Relaxed point defects in ScNb3O6 (P6322)

Each is one defect in a periodic cell, named by the atoms that it adds and removes. Nearby atoms may have rearranged, and its site needn't be the most stable one. Unless it was free, the lattice is the bulk crystal's, which may come from another functional.

One Nb vacancy (Nb23O48Sc8, net moment 1 μB), relaxed in r2SCAN:
79
Lattice="-10.086 0 0 5.043 -8.7347 0 0 0 10.7865" pbc="T T T"
Nb -0.744 -7.354 0.003
Nb -5.8 -7.27 0.016
Nb -3.433 -5.791 0.008
Nb 1.729 -5.818 0.008
Nb -0.864 -4.422 0.002
Nb -3.28 0 0
O -6.776 -2.752 1.248
O 0.873 -7.234 1.298
O -4.245 -7.055 1.345
O -1.622 -5.92 1.288
O -6.654 -5.798 1.295
O -4.242 -4.363 1.287
O 0.803 -4.439 1.29
O -1.674 -2.868 1.29
O -9.178 -1.564 1.259
O -4.09 -1.459 1.278
O -1.631 -0.058 1.305
O -6.553 -0.048 1.301
Sc -7.614 -1.301 2.585
Sc -5.055 -5.796 2.727
Sc -0.014 -5.837 2.724
Sc -2.482 -1.454 2.705
O -5.862 -7.215 4.095
O -0.82 -7.229 4.094
O -3.423 -5.823 4.106
O 1.621 -5.837 4.082
O -5.858 -4.396 4.099
O -0.819 -4.431 4.079
O -3.337 -2.859 4.079
O -8.38 -2.836 4.072
O -0.897 -1.463 4.08
O -5.957 -1.447 4.082
O -8.384 -0.027 4.089
O -3.322 -0.047 4.079
Nb -4.211 -7.285 5.407
Nb 0.831 -7.293 5.403
Nb -1.698 -5.826 5.412
Nb 3.351 -5.805 5.399
Nb -4.193 -4.366 5.408
Nb 0.85 -4.369 5.378
Nb -6.741 -2.909 5.374
Nb -1.692 -2.93 5.387
Nb -4.212 -1.442 5.384
Nb 0.832 -1.45 5.379
Nb -6.716 0 5.393
Nb -1.669 0 5.393
O -3.341 -8.708 6.698
O 1.721 -8.688 6.708
O -0.914 -7.288 6.705
O 4.146 -7.271 6.706
O -3.337 -5.899 6.715
O 1.706 -5.876 6.707
O -5.862 -4.304 6.708
O -0.815 -4.338 6.687
O -3.422 -2.898 6.705
O 1.62 -2.911 6.68
O -5.863 -1.506 6.693
O -0.819 -1.52 6.691
Sc 2.561 -7.281 8.081
Sc -5.057 -2.897 8.063
Sc -0.011 -2.939 8.059
Sc -2.571 -7.434 8.201
O 0.798 -1.68 9.442
O -1.51 -8.687 9.485
O 3.412 -8.677 9.481
O 0.953 -7.276 9.509
O -4.135 -7.171 9.528
O -1.733 -5.983 9.538
O 3.369 -5.867 9.497
O 0.801 -4.372 9.499
O -4.24 -4.296 9.496
O -1.611 -2.937 9.492
O -6.665 -2.814 9.498
O -4.17 -1.501 9.489
Nb -5.907 -4.312 10.785
Nb -3.314 -2.916 10.778
Nb 1.61 -2.944 10.778
Nb -0.757 -1.465 10.77
Nb -5.787 -1.38 10.783
